Relaxed structures from a DFT study of a Si dangling bond (backed by two N and one O) near the interface of Si4O5N2 on Si(001)

They can include metastable forms and reference structures, such as a clean host or a free molecule. Learned potentials proposed many of the starting structures, and made any amorphous part.

A reaction's end (H7N22O55Si154, net moment 1 μB), relaxed in r2SCAN:
238
Lattice="11.5491 0 0 0 11.5491 0 -0.5436 -0.5228 28.8671" pbc="T T T"
O 10.909 7.295 0.164
O 3.303 11.329 0.335
O 0.395 11.353 0.302
Si 10.3 11.421 0.499
Si 9.294 3.845 0.568
O 5.143 6.027 0.596
Si 4.945 11.26 0.638
Si 2.19 3.559 0.656
Si 4.565 7.538 0.663
Si 5.189 3.283 0.827
Si 9.467 7.45 1.007
Si 2.266 7.588 1.018
Si 1.843 11.354 1.125
Si 9.558 1.791 1.81
O 5.547 8.071 1.852
Si 5.467 5.236 2.038
Si 1.788 5.526 2.023
Si 9.55 9.582 1.96
Si 5.483 1.463 2.143
Si 1.833 1.83 2.235
Si 9.377 5.517 2.228
Si 5.532 9.664 2.292
Si 1.814 9.424 2.381
Si 7.583 1.723 3.264
Si 11.348 1.861 3.412
Si 7.387 5.604 3.415
Si 11.4 5.559 3.428
Si 7.616 9.653 3.39
Si 3.645 5.561 3.506
Si 11.335 9.457 3.514
Si 3.692 1.727 3.634
Si 3.685 9.568 3.741
Si 7.494 3.651 4.734
Si 7.496 7.609 4.703
Si 7.581 -0.065 4.818
Si 11.352 7.499 4.811
Si 11.359 11.449 4.782
Si 3.696 3.688 4.916
Si 11.375 3.704 4.86
Si 3.695 7.514 4.873
Si 3.638 11.449 5.052
Si 9.404 7.532 6.135
Si 9.474 -0.105 6.192
Si 1.742 3.684 6.236
Si 5.641 3.673 6.215
Si 9.411 3.702 6.163
Si 1.732 7.535 6.185
Si 5.638 7.556 6.183
Si 5.655 11.427 6.22
Si 1.664 -0.113 6.252
Si 9.417 5.63 7.54
Si 1.707 9.476 7.532
Si 5.616 9.482 7.549
Si 9.442 9.479 7.508
Si 1.723 1.782 7.609
Si 5.625 1.768 7.592
Si 9.452 1.794 7.569
Si 1.742 5.63 7.576
Si 5.647 5.628 7.551
Si 3.678 1.754 8.917
Si 7.535 1.761 8.941
Si 3.696 5.635 8.913
Si 7.532 5.631 8.948
Si 11.353 5.633 8.923
Si 3.647 9.498 8.867
Si 7.537 9.491 8.907
Si 11.356 9.486 8.9
Si 11.364 1.781 8.953
Si -0.174 -0.159 10.306
Si 3.659 -0.166 10.28
Si 7.524 -0.158 10.317
Si -0.173 3.696 10.288
Si 3.683 3.678 10.257
Si 7.522 3.683 10.274
Si -0.174 7.589 10.268
Si 3.659 7.598 10.25
Si 7.532 7.584 10.278
Si 9.44 3.642 11.611
Si 1.77 3.66 11.632
Si 5.596 3.685 11.625
Si 9.464 7.609 11.625
Si 5.582 7.663 11.605
Si 1.762 -0.167 11.682
Si 5.564 -0.157 11.658
Si 9.459 -0.151 11.676
Si 1.747 7.563 11.651
Si 9.491 5.612 12.831
Si 5.537 5.696 12.841
Si 5.563 1.76 13.015
Si 1.756 5.589 12.957
Si 1.745 1.758 13.056
Si 9.444 1.762 13.053
Si 1.802 9.466 13.075
Si 5.615 9.527 13.105
Si 9.453 9.5 13.068
Si 7.524 5.767 14.021
Si -0.211 5.441 14.248
Si 3.694 5.674 14.303
Si -0.184 1.711 14.44
Si 7.481 1.725 14.379
Si 3.672 1.815 14.435
Si -0.152 9.423 14.398
Si 3.711 9.465 14.52
Si 7.559 9.633 14.503
Si 7.333 3.86 15.28
Si -0.123 7.366 15.528
Si 7.545 7.547 15.553
Si 3.611 3.81 15.745
Si -0.187 -0.235 15.811
Si 3.732 -0.098 15.816
Si -0.263 3.615 15.836
Si 3.732 7.479 15.861
Si 7.619 -0.014 16.058
Si 9.067 3.861 16.749
Si 5.625 4.446 16.791
Si 9.486 7.084 16.771
Si 5.792 6.802 16.895
Si 1.688 6.882 16.928
Si 1.744 0.175 17.027
H 1.728 1.674 17.043
Si 1.704 4.373 17.067
Si 5.575 -0.039 17.312
N 9.287 5.43 17.413
Si 9.677 -0.038 17.479
O 8.301 2.761 17.779
O 1.38 7.85 18.231
O 5.352 10.112 18.212
O 6.044 3.96 18.341
N 5.644 1.347 18.431
O 6.348 7.017 18.427
N 9.769 7.637 18.411
O 10.241 1.119 18.535
O 9.465 10.238 18.466
Si 6.899 2.602 18.608
O 1.982 3.712 18.554
Si 9.703 6.01 18.948
Si 1.838 -0.053 19.364
Si 9.38 8.937 19.424
O 11.133 5.446 19.462
N 3.554 -0.104 19.62
O 3.421 8.653 19.593
Si 4.422 9.944 19.557
Si 1.801 8.373 19.694
Si 4.537 1.32 19.798
Si 7.148 7.051 19.832
Si 10.864 1.323 20.039
N 1.042 1.487 19.954
Si 1.921 3.038 20.033
N 7.793 8.654 20.016
O 7.404 2.31 20.108
N 8.483 5.93 20.123
N 1.183 9.988 20.059
N 3.483 2.525 20.574
O 1.358 7.097 20.684
O 7.553 -0.313 20.811
Si 0.439 5.698 20.826
H 5.144 7.038 20.836
O 10.367 9.025 20.764
O 5.406 9.697 20.816
O 10.602 -0.006 20.914
O 10.144 2.504 20.894
O 1.323 4.293 20.977
O 6.034 6.695 20.952
Si 7.013 9.731 21.076
Si 7.048 1.177 21.238
Si -0.107 10.193 21.187
N 5.366 1.152 21.348
Si 9.004 5.651 21.736
N 10.744 5.867 22.034
H 2.899 0.532 22.094
Si 3.883 1.619 22.083
H 5.587 4.17 22.21
O 8.618 4.158 22.22
Si 9.249 2.676 22.262
O 8 1.647 22.456
O 8.132 6.705 22.592
O 7.306 9.263 22.609
O 0.537 10.369 22.676
Si 7.212 7.807 23.323
O 5.623 7.447 23.416
O 10.175 2.458 23.56
O 3.949 2.049 23.655
Si 10.951 6.166 23.725
H 1.231 4.714 23.754
O 10.796 7.753 24.07
Si 1.003 10.895 24.168
H 7.041 4.408 24.33
N 0.857 5.471 24.313
O 2.512 -0.065 24.375
O 3.216 8.106 24.36
O 9.646 5.537 24.478
O 0.05 0.564 24.621
Si 4.693 7.526 24.727
Si 3.577 1.043 24.923
Si 10.484 1.679 24.939
N 7.824 7.756 24.931
N 0.867 9.495 25.138
N 7.095 4.964 25.174
Si 8.375 6.094 25.324
Si 10.894 8.762 25.344
O 4.909 0.274 25.432
O 4.581 6.039 25.406
O 9.78 9.925 25.428
O 9.204 0.933 25.597
Si 2.183 8.514 25.564
N 5.367 8.635 25.851
O 11.004 2.793 25.975
Si 1.341 5.556 25.97
Si 7.052 8.838 26.047
N 7.267 10.562 26.032
O 3.023 1.956 26.139
Si 5.723 5.154 26.18
O 1.797 7.085 26.229
Si 8.895 11.027 26.241
O 2.467 4.474 26.399
Si 5.928 -0.073 26.664
O 10.866 7.919 26.72
O 2.944 9.39 26.679
N 5.089 3.678 26.8
Si 3.395 3.293 27.018
N -0.003 5.261 27.013
N 8.859 6.157 26.951
Si 4.442 9.118 27.195
O 6.491 1.308 27.305
Si -0.401 3.62 27.349
O 6.285 6.04 27.432
Si 10.448 6.514 27.427
O 7.453 8.389 27.565
O 9.228 11.024 27.833
Si 6.073 2.759 27.932
N 5.094 10.555 27.896
Si 7.619 6.802 27.957
O 0.714 2.834 28.204
O 4.368 7.903 28.241
O 9.879 3.592 28.315
O 7.422 3.457 28.487
H 1.204 7.312 28.53
N 3.183 2.989 28.733

A reaction's end (H7N22O55Si154, net moment 1 μB), relaxed in r2SCAN:
238
Lattice="11.5491 0 0 0 11.5491 0 -0.5436 -0.5228 28.8671" pbc="T T T"
O 10.909 7.295 0.157
O 3.305 11.326 0.317
O 0.396 11.353 0.294
Si 10.302 11.418 0.495
Si 9.298 3.845 0.566
O 5.153 6.026 0.587
Si 4.575 7.537 0.645
Si 4.948 11.253 0.617
Si 2.198 3.56 0.651
Si 5.199 3.285 0.821
Si 9.464 7.45 0.997
Si 2.274 7.589 1.008
Si 1.847 11.353 1.114
Si 9.561 1.79 1.806
O 5.555 8.074 1.832
Si 5.472 5.238 2.033
Si 1.793 5.528 2.017
Si 9.551 9.581 1.956
Si 5.486 1.458 2.129
Si 1.838 1.828 2.228
Si 9.376 5.519 2.224
Si 5.534 9.665 2.281
Si 1.819 9.424 2.372
Si 7.584 1.721 3.259
Si 11.353 1.86 3.407
Si 7.389 5.606 3.415
Si 11.402 5.561 3.423
Si 7.616 9.654 3.386
Si 3.649 5.561 3.501
Si 11.339 9.455 3.509
Si 3.698 1.724 3.626
Si 3.688 9.567 3.734
Si 7.495 3.65 4.732
Si 7.497 7.611 4.702
Si 7.582 -0.065 4.816
Si 11.354 7.5 4.809
Si 11.362 11.448 4.78
Si 3.698 3.687 4.911
Si 11.377 3.704 4.856
Si 3.697 7.514 4.87
Si 3.64 11.448 5.048
Si 9.406 7.534 6.135
Si 9.477 -0.105 6.191
Si 1.744 3.684 6.234
Si 5.643 3.673 6.214
Si 9.413 3.701 6.161
Si 1.734 7.535 6.184
Si 5.639 7.557 6.182
Si 5.657 11.428 6.219
Si 1.666 -0.113 6.252
Si 9.418 5.63 7.539
Si 1.707 9.476 7.535
Si 9.443 9.48 7.509
Si 1.722 1.783 7.612
Si 5.625 1.768 7.593
Si 9.454 1.794 7.57
Si 1.744 5.629 7.576
Si 5.648 5.628 7.55
Si 5.616 9.483 7.55
Si 3.679 1.756 8.921
Si 7.536 1.762 8.944
Si 3.698 5.635 8.914
Si 7.532 5.632 8.949
Si 11.353 5.634 8.925
Si 3.648 9.498 8.87
Si 7.536 9.492 8.909
Si 11.356 9.487 8.905
Si 11.363 1.782 8.96
Si -0.176 -0.159 10.314
Si 3.66 -0.166 10.284
Si 7.523 -0.158 10.321
Si -0.177 3.7 10.297
Si 3.685 3.681 10.261
Si 7.521 3.685 10.278
Si -0.175 7.588 10.274
Si 3.66 7.599 10.254
Si 7.53 7.585 10.28
Si 1.772 3.663 11.636
Si 5.598 3.689 11.632
Si 9.435 3.651 11.623
Si 9.46 7.609 11.631
Si 5.582 7.662 11.611
Si 1.765 -0.168 11.688
Si 5.564 -0.158 11.666
Si 9.454 -0.153 11.686
Si 1.747 7.563 11.655
Si 9.475 5.62 12.851
Si 5.535 5.699 12.853
Si 5.563 1.762 13.021
Si 1.754 5.591 12.964
Si 1.749 1.76 13.06
Si 9.442 1.764 13.058
Si 1.804 9.465 13.082
Si 5.615 9.525 13.116
Si 9.448 9.495 13.08
Si 7.51 5.781 14.056
Si -0.215 5.447 14.252
Si 3.691 5.676 14.313
Si -0.182 1.714 14.438
Si 7.48 1.729 14.388
Si 3.674 1.817 14.444
Si -0.151 9.421 14.402
Si 3.713 9.457 14.533
Si 7.556 9.623 14.522
Si 7.326 3.862 15.298
Si -0.113 7.369 15.538
Si 7.523 7.552 15.612
Si -0.178 -0.231 15.807
Si 3.736 -0.101 15.821
Si -0.263 3.617 15.832
Si 3.606 3.814 15.757
Si 3.728 7.471 15.883
Si 7.625 -0.014 16.063
Si 9.071 3.862 16.751
Si 5.617 4.452 16.808
Si 9.494 7.089 16.773
Si 1.749 0.17 17.033
H 1.732 1.666 17.045
Si 5.768 6.801 16.969
Si 1.689 6.869 16.952
Si 1.692 4.373 17.075
Si 5.583 -0.045 17.315
N 9.298 5.432 17.411
Si 9.693 -0.033 17.476
O 8.3 2.771 17.791
O 1.376 7.841 18.247
O 5.359 10.108 18.217
N 5.654 1.34 18.438
O 6.023 3.951 18.366
N 9.788 7.636 18.414
O 10.246 1.124 18.537
O 1.921 3.648 18.535
O 6.277 6.995 18.541
O 9.507 10.236 18.46
Si 6.9 2.6 18.616
Si 9.725 6.008 18.942
O 3.712 5.748 19.288
Si 1.843 -0.06 19.372
Si 9.414 8.94 19.421
H 4.263 4.978 19.479
O 11.156 5.448 19.454
N 3.561 -0.108 19.627
H 4.215 6.495 19.633
O 3.423 8.658 19.593
Si 4.431 9.939 19.564
Si 1.806 8.365 19.707
Si 4.54 1.316 19.797
Si 7.169 7.073 19.905
Si 10.866 1.313 20.045
N 1.044 1.469 19.978
Si 1.907 3.03 20.032
N 7.821 8.685 20.008
O 7.396 2.33 20.123
N 8.51 5.92 20.122
N 1.192 9.986 20.067
N 3.487 2.537 20.56
O 1.337 7.12 20.715
O 7.557 -0.292 20.808
Si 0.456 5.701 20.822
O 10.386 9.014 20.77
O 5.422 9.701 20.819
O 10.593 -0.019 20.912
O 10.143 2.493 20.899
O 1.316 4.281 20.982
Si 7.027 9.75 21.07
Si 7.044 1.19 21.246
Si -0.098 10.191 21.19
N 5.363 1.162 21.354
Si 9.02 5.638 21.733
N 10.75 5.864 22.03
H 2.883 0.552 22.087
Si 3.875 1.628 22.076
O 8.621 4.152 22.226
Si 9.253 2.67 22.268
O 7.995 1.652 22.469
O 8.071 6.684 22.535
O 7.329 9.274 22.603
O 0.54 10.382 22.678
O 5.63 7.438 23.347
Si 7.22 7.815 23.306
O 3.948 2.062 23.648
O 10.181 2.45 23.562
H 1.233 4.706 23.747
Si 10.961 6.164 23.716
O 10.804 7.749 24.069
Si 1.011 10.899 24.168
H 7.076 4.376 24.331
N 0.86 5.462 24.308
O 3.222 8.097 24.329
O 2.521 -0.06 24.367
O 9.639 5.541 24.446
O 0.062 0.565 24.638
Si 4.703 7.518 24.675
Si 3.584 1.049 24.915
Si 10.489 1.677 24.944
N 7.827 7.747 24.908
N 0.878 9.493 25.129
N 7.108 4.951 25.162
Si 8.38 6.088 25.311
Si 10.906 8.761 25.34
O 4.919 0.281 25.416
O 4.601 6.031 25.358
O 9.787 9.92 25.424
Si 2.196 8.508 25.54
O 9.209 0.929 25.598
N 5.376 8.624 25.811
O 10.996 2.798 25.978
Si 1.348 5.554 25.963
Si 7.057 8.836 26.023
N 7.272 10.558 26.015
O 3.029 1.957 26.134
Si 5.73 5.148 26.157
O 1.809 7.082 26.21
Si 8.899 11.021 26.236
O 2.478 4.476 26.393
Si 5.934 -0.075 26.649
O 10.879 7.921 26.718
O 2.96 9.384 26.651
N 5.096 3.676 26.788
N 8.868 6.16 26.936
Si 3.403 3.293 27.013
N 0.005 5.263 27.007
Si 4.455 9.105 27.166
O 6.493 1.303 27.298
Si -0.395 3.624 27.35
O 6.29 6.04 27.405
Si 10.456 6.517 27.421
O 7.454 8.386 27.541
O 9.226 11.014 27.829
Si 6.081 2.758 27.923
Si 7.623 6.8 27.939
N 5.101 10.543 27.875
O 0.726 2.836 28.195
O 4.379 7.89 28.213
O 9.894 3.606 28.327
O 7.435 3.453 28.469
H 1.208 7.312 28.522
N 3.192 2.991 28.728

A reaction's end (H7N22O55Si154, net moment 1 μB), relaxed in r2SCAN:
238
Lattice="11.5491 0 0 0 11.5491 0 -0.5436 -0.5228 28.8671" pbc="T T T"
O 10.914 7.285 0.157
O 0.399 11.331 0.265
O 3.3 11.301 0.284
Si 10.307 11.404 0.494
Si 2.196 3.545 0.644
Si 9.297 3.826 0.556
O 5.158 6.01 0.563
Si 4.572 7.518 0.624
Si 4.94 11.239 0.611
Si 5.194 3.274 0.818
Si 9.472 7.433 1.011
Si 2.275 7.57 0.997
Si 1.846 11.334 1.095
Si 9.558 1.772 1.795
O 5.574 8.069 1.782
Si 5.473 5.228 2.02
Si 1.788 5.509 2.006
Si 9.548 9.57 1.952
Si 5.482 1.442 2.115
Si 1.834 1.808 2.209
Si 9.375 5.494 2.218
Si 5.536 9.649 2.265
Si 1.815 9.407 2.357
Si 7.579 1.705 3.243
Si 11.352 1.841 3.393
Si 11.4 5.542 3.414
Si 7.385 5.59 3.404
Si 7.612 9.638 3.377
Si 3.646 5.544 3.486
Si 11.338 9.437 3.499
Si 3.692 1.708 3.61
Si 3.688 9.545 3.716
Si 7.484 3.632 4.721
Si 7.493 7.594 4.695
Si 7.578 -0.08 4.805
Si 11.371 3.684 4.843
Si 11.348 7.481 4.801
Si 11.359 11.43 4.769
Si 3.692 3.67 4.897
Si 3.69 7.495 4.86
Si 3.639 11.428 5.03
Si 9.405 3.684 6.146
Si 9.4 7.515 6.127
Si 1.738 3.667 6.22
Si 5.633 3.658 6.203
Si 1.727 7.517 6.174
Si 5.632 7.539 6.172
Si 1.665 11.415 6.237
Si 5.651 11.411 6.207
Si 9.472 11.425 6.178
Si 5.634 5.609 7.538
Si 9.41 5.611 7.525
Si 1.7 9.457 7.522
Si 5.606 9.466 7.537
Si 9.434 9.462 7.495
Si 1.715 1.764 7.594
Si 5.613 1.752 7.579
Si 9.444 1.777 7.553
Si 1.733 5.61 7.562
Si 3.667 1.738 8.909
Si 7.526 1.744 8.928
Si 11.354 1.763 8.941
Si 3.684 5.617 8.905
Si 7.522 5.614 8.934
Si 11.344 5.613 8.914
Si 3.638 9.479 8.861
Si 7.528 9.475 8.895
Si 11.347 9.47 8.891
Si 3.646 7.579 10.245
Si -0.19 -0.174 10.3
Si 3.643 -0.184 10.274
Si 7.51 -0.176 10.307
Si -0.185 3.678 10.284
Si 3.668 3.661 10.251
Si 7.509 3.665 10.263
Si -0.187 7.571 10.259
Si 7.519 7.567 10.266
Si 5.55 -0.175 11.646
Si 1.756 3.641 11.628
Si 9.425 3.628 11.605
Si 5.583 3.668 11.613
Si 1.733 7.546 11.639
Si 5.57 7.645 11.593
Si 9.449 7.594 11.613
Si 1.746 -0.184 11.675
Si 9.441 -0.168 11.671
Si 9.469 5.601 12.827
Si 5.522 5.678 12.83
Si 1.735 5.576 12.949
Si 5.542 1.742 13.003
Si 9.425 1.745 13.048
Si 1.73 1.738 13.056
Si 1.782 9.448 13.063
Si 5.598 9.51 13.095
Si 9.431 9.481 13.064
Si 7.5 5.753 14.026
Si -0.231 5.43 14.247
Si 3.678 5.655 14.293
Si -0.205 1.696 14.438
Si 7.457 1.708 14.373
Si 3.661 1.796 14.434
Si -0.171 9.406 14.393
Si 3.692 9.45 14.51
Si 7.536 9.614 14.504
Si 7.304 3.841 15.277
Si -0.146 7.355 15.533
Si 7.509 7.533 15.566
Si 3.589 3.793 15.739
Si -0.214 -0.253 15.808
Si 3.719 -0.12 15.816
Si -0.283 3.603 15.829
Si 3.705 7.464 15.848
Si 7.598 -0.035 16.051
Si 9.044 3.836 16.734
Si 5.599 4.432 16.786
Si 9.454 7.07 16.759
Si 5.752 6.78 16.895
Si 1.67 6.861 16.915
Si 1.724 0.165 17.014
H 1.706 1.662 17.058
Si 1.681 4.363 17.051
Si 5.562 -0.062 17.312
N 9.243 5.411 17.409
Si 9.648 -0.056 17.468
O 8.281 2.752 17.792
O 1.388 7.841 18.23
O 6.013 3.953 18.35
O 5.353 10.1 18.256
N 5.628 1.331 18.437
N 9.697 7.611 18.431
O 10.208 1.097 18.538
O 6.253 6.988 18.495
O 9.428 10.225 18.482
Si 6.873 2.597 18.602
O 1.957 3.711 18.553
Si 9.658 5.975 18.933
Si 1.817 -0.065 19.344
Si 9.371 8.93 19.432
O 11.082 5.423 19.468
N 3.531 -0.121 19.637
Si 4.407 9.939 19.583
Si 1.788 8.357 19.692
O 3.427 8.617 19.653
Si 4.515 1.31 19.791
Si 7.182 7.066 19.794
Si 10.84 1.31 20.03
N 1.018 1.475 19.951
Si 1.895 3.024 20.019
O 7.365 2.336 20.119
N 8.422 5.893 20.123
N 7.772 8.645 20.065
N 1.169 9.97 20.051
H 4.968 7.018 20.407
N 3.459 2.517 20.569
O 1.34 7.075 20.679
O 7.537 -0.293 20.796
Si 0.414 5.681 20.812
O 10.35 9.014 20.774
O 10.584 -0.019 20.913
O 10.116 2.491 20.89
O 5.784 6.756 20.873
O 5.394 9.683 20.855
O 1.292 4.279 20.974
Si 7.001 9.768 21.093
Si 7.017 1.196 21.234
Si -0.115 10.186 21.18
N 5.339 1.14 21.349
Si 8.989 5.638 21.734
H 5.659 6.957 21.873
N 10.715 5.872 22.019
H 2.865 0.523 22.089
Si 3.85 1.605 22.073
O 8.593 4.153 22.224
Si 9.23 2.665 22.259
O 7.97 1.65 22.459
O 8.043 6.725 22.498
O 7.332 9.315 22.634
O 0.536 10.368 22.662
O 5.676 7.437 23.318
Si 7.299 7.867 23.352
O 3.933 2.048 23.64
O 10.159 2.45 23.553
Si 10.947 6.16 23.709
H 1.139 4.628 23.76
O 10.792 7.742 24.061
Si 1.005 10.893 24.152
N 0.846 5.445 24.282
O 3.245 8.082 24.288
O 2.514 -0.073 24.359
H 7.12 4.321 24.352
O 9.615 5.536 24.418
O 0.052 0.56 24.608
Si 4.715 7.506 24.675
Si 3.58 1.035 24.911
Si 10.482 1.672 24.933
N 7.852 7.745 24.937
N 7.11 4.942 25.148
N 0.88 9.477 25.1
O 4.621 6.01 25.311
Si 8.384 6.062 25.332
Si 10.908 8.753 25.338
O 4.918 0.263 25.399
O 9.791 9.914 25.416
Si 2.202 8.496 25.5
O 9.206 0.92 25.586
N 5.39 8.607 25.793
Si 1.345 5.536 25.943
O 10.998 2.796 25.957
N 7.274 10.547 26.012
O 3.027 1.942 26.127
Si 5.733 5.125 26.149
Si 7.064 8.833 26.053
O 1.813 7.067 26.156
Si 8.903 11.015 26.237
O 2.482 4.463 26.358
Si 5.928 -0.085 26.643
O 2.971 9.377 26.598
O 10.885 7.907 26.708
N 5.094 3.663 26.773
N 8.876 6.146 26.943
Si 3.398 3.281 27.007
N 0.007 5.252 26.992
Si 4.451 9.091 27.153
O 6.486 1.294 27.281
Si -0.392 3.61 27.343
O 6.296 6.039 27.374
Si 10.467 6.506 27.427
O 7.452 8.369 27.559
O 9.226 11.002 27.822
Si 6.077 2.746 27.923
N 5.099 10.522 27.857
Si 7.626 6.779 27.957
O 0.737 2.824 28.171
O 4.353 7.856 28.167
O 9.893 3.59 28.309
O 7.44 3.443 28.441
H 1.217 7.289 28.504
N 3.191 2.984 28.714

A reaction's end (H7N22O55Si154, net moment 1 μB), relaxed in r2SCAN:
238
Lattice="11.5491 0 0 0 11.5491 0 -0.5436 -0.5228 28.8671" pbc="T T T"
O 10.927 7.287 0.166
O 0.406 11.339 0.297
O 3.313 11.312 0.32
Si 10.312 11.409 0.499
Si 2.204 3.548 0.648
Si 9.309 3.833 0.564
O 5.159 6.014 0.586
Si 4.58 7.525 0.649
Si 4.956 11.243 0.624
Si 5.203 3.274 0.823
Si 9.483 7.437 1.01
Si 2.281 7.577 1.01
Si 1.856 11.34 1.117
Si 9.57 1.779 1.808
O 5.567 8.062 1.83
Si 5.48 5.227 2.033
Si 1.8 5.514 2.016
Si 9.561 9.571 1.959
Si 5.493 1.448 2.131
Si 1.846 1.817 2.227
Si 9.388 5.502 2.227
Si 5.544 9.652 2.283
Si 1.826 9.411 2.374
Si 7.591 1.71 3.26
Si 11.361 1.848 3.407
Si 11.412 5.546 3.425
Si 7.397 5.593 3.413
Si 7.624 9.641 3.388
Si 3.656 5.549 3.5
Si 11.347 9.444 3.511
Si 3.704 1.713 3.626
Si 3.697 9.553 3.734
Si 7.502 3.638 4.731
Si 7.504 7.598 4.702
Si 7.589 -0.077 4.815
Si 11.361 7.487 4.809
Si 11.369 11.437 4.779
Si 3.705 3.675 4.91
Si 11.385 3.691 4.856
Si 3.704 7.5 4.869
Si 3.648 11.435 5.045
Si 9.412 7.52 6.133
Si 1.752 3.671 6.232
Si 5.649 3.661 6.212
Si 9.42 3.689 6.159
Si 1.741 7.522 6.182
Si 5.645 7.543 6.181
Si 1.674 11.423 6.247
Si 5.663 11.415 6.217
Si 9.483 11.432 6.189
Si 9.423 5.617 7.538
Si 1.714 9.463 7.529
Si 5.621 9.47 7.548
Si 9.449 9.467 7.506
Si 1.73 1.769 7.605
Si 5.63 1.755 7.59
Si 9.459 1.782 7.567
Si 1.749 5.616 7.574
Si 5.652 5.614 7.55
Si 3.682 1.742 8.917
Si 7.541 1.748 8.939
Si 3.7 5.621 8.914
Si 7.537 5.618 8.947
Si 11.359 5.62 8.922
Si 3.652 9.485 8.867
Si 7.542 9.479 8.906
Si 11.363 9.474 8.898
Si 11.372 1.768 8.95
Si -0.169 -0.171 10.304
Si 3.661 -0.178 10.28
Si 7.527 -0.17 10.316
Si -0.167 3.682 10.288
Si 3.685 3.665 10.258
Si 7.525 3.67 10.274
Si -0.169 7.577 10.267
Si 3.663 7.586 10.25
Si 7.535 7.572 10.276
Si 1.772 3.647 11.638
Si 9.445 3.627 11.609
Si 5.598 3.673 11.625
Si 9.468 7.597 11.623
Si 5.585 7.651 11.605
Si 1.765 -0.18 11.684
Si 5.566 -0.168 11.657
Si 9.463 -0.163 11.674
Si 1.75 7.551 11.652
Si 9.495 5.598 12.826
Si 5.538 5.684 12.84
Si 5.563 1.748 13.016
Si 1.758 5.579 12.963
Si 1.744 1.742 13.064
Si 9.446 1.748 13.054
Si 1.804 9.454 13.079
Si 5.614 9.516 13.105
Si 9.455 9.489 13.066
Si 7.528 5.753 14.014
Si -0.212 5.431 14.25
Si 3.697 5.666 14.308
Si -0.188 1.693 14.449
Si 7.482 1.714 14.379
Si 3.674 1.799 14.44
Si -0.152 9.409 14.4
Si 3.713 9.452 14.525
Si 7.559 9.623 14.499
Si 7.332 3.85 15.279
Si -0.131 7.355 15.534
Si 7.542 7.535 15.539
Si 3.61 3.798 15.745
Si -0.196 -0.256 15.823
Si 3.732 -0.113 15.825
Si -0.265 3.605 15.836
Si 3.735 7.468 15.873
Si 7.613 -0.025 16.058
Si 9.066 3.855 16.748
Si 5.622 4.435 16.789
Si 9.473 7.082 16.776
Si 5.804 6.787 16.897
Si 1.684 6.875 16.93
Si 1.74 0.164 17.03
H 1.724 1.663 17.037
Si 1.701 4.367 17.064
Si 5.575 -0.052 17.325
N 9.282 5.425 17.412
Si 9.659 -0.061 17.492
O 8.303 2.753 17.778
O 1.367 7.839 18.231
O 5.365 10.109 18.241
O 6.044 3.951 18.338
N 5.644 1.342 18.433
O 6.439 6.982 18.392
N 9.742 7.635 18.42
O 10.234 1.098 18.539
O 9.402 10.23 18.491
Si 6.899 2.595 18.606
O 1.975 3.704 18.55
Si 9.682 6.004 18.949
Si 1.833 -0.057 19.366
Si 9.34 8.922 19.444
O 11.119 5.447 19.458
N 3.548 -0.102 19.625
O 3.402 8.673 19.575
Si 4.418 9.941 19.577
Si 1.796 8.373 19.69
Si 4.532 1.321 19.796
Si 7.101 7.019 19.864
Si 10.857 1.319 20.041
N 1.035 1.485 19.955
Si 1.915 3.037 20.031
O 7.407 2.306 20.107
N 8.469 5.911 20.129
N 7.76 8.622 20.068
N 1.165 9.987 20.055
N 3.477 2.526 20.574
O 1.342 7.102 20.684
O 7.549 -0.316 20.818
Si 0.434 5.7 20.814
O 5.831 6.649 20.776
O 10.342 9.027 20.774
O 10.592 -0.003 20.925
O 10.136 2.506 20.89
O 5.386 9.722 20.855
O 1.314 4.293 20.972
Si 6.993 9.736 21.096
Si 7.045 1.177 21.237
Si -0.122 10.19 21.184
N 5.364 1.159 21.347
Si 9.006 5.644 21.731
H 5.664 6.798 21.714
N 10.741 5.866 22.03
H 2.894 0.537 22.096
Si 3.88 1.621 22.079
H 5.594 4.134 22.149
O 8.62 4.158 22.241
Si 9.248 2.672 22.263
O 7.995 1.648 22.458
O 8.104 6.711 22.561
O 7.313 9.293 22.642
O 0.531 10.365 22.672
O 5.678 7.419 23.383
Si 7.278 7.84 23.352
O 10.181 2.443 23.555
O 3.954 2.046 23.655
H 1.25 4.717 23.732
Si 10.962 6.158 23.716
O 10.801 7.743 24.069
Si 1.013 10.887 24.158
H 7.086 4.381 24.335
N 0.864 5.457 24.303
O 3.248 8.086 24.331
O 2.523 -0.075 24.368
O 9.653 5.531 24.466
O 0.065 0.555 24.629
Si 4.722 7.507 24.701
Si 3.589 1.032 24.917
Si 10.494 1.67 24.935
N 7.861 7.751 24.949
N 0.888 9.478 25.12
N 7.119 4.95 25.17
Si 8.397 6.075 25.334
Si 10.914 8.752 25.342
O 4.924 0.262 25.421
O 4.612 6.02 25.372
O 9.802 9.917 25.431
Si 2.208 8.498 25.535
O 9.215 0.924 25.596
N 5.394 8.613 25.828
O 11.007 2.789 25.97
Si 1.357 5.543 25.958
N 7.284 10.55 26.032
O 3.039 1.94 26.138
Si 7.074 8.831 26.059
Si 5.743 5.136 26.17
O 1.823 7.071 26.205
Si 8.912 11.018 26.241
O 2.486 4.463 26.385
O 2.97 9.377 26.645
Si 5.94 -0.084 26.655
O 10.889 7.91 26.718
N 5.105 3.666 26.792
Si 3.41 3.28 27.011
N 0.016 5.253 27.007
N 8.88 6.146 26.957
Si 4.46 9.098 27.175
O 6.499 1.294 27.301
Si -0.386 3.612 27.345
O 6.302 6.03 27.417
Si 10.471 6.507 27.43
O 7.461 8.375 27.575
O 9.239 11.013 27.833
Si 6.088 2.748 27.928
N 5.108 10.534 27.881
Si 7.635 6.785 27.961
O 0.734 2.823 28.191
O 4.377 7.88 28.216
O 9.901 3.591 28.321
O 7.442 3.443 28.473
H 1.222 7.299 28.52
N 3.199 2.981 28.727
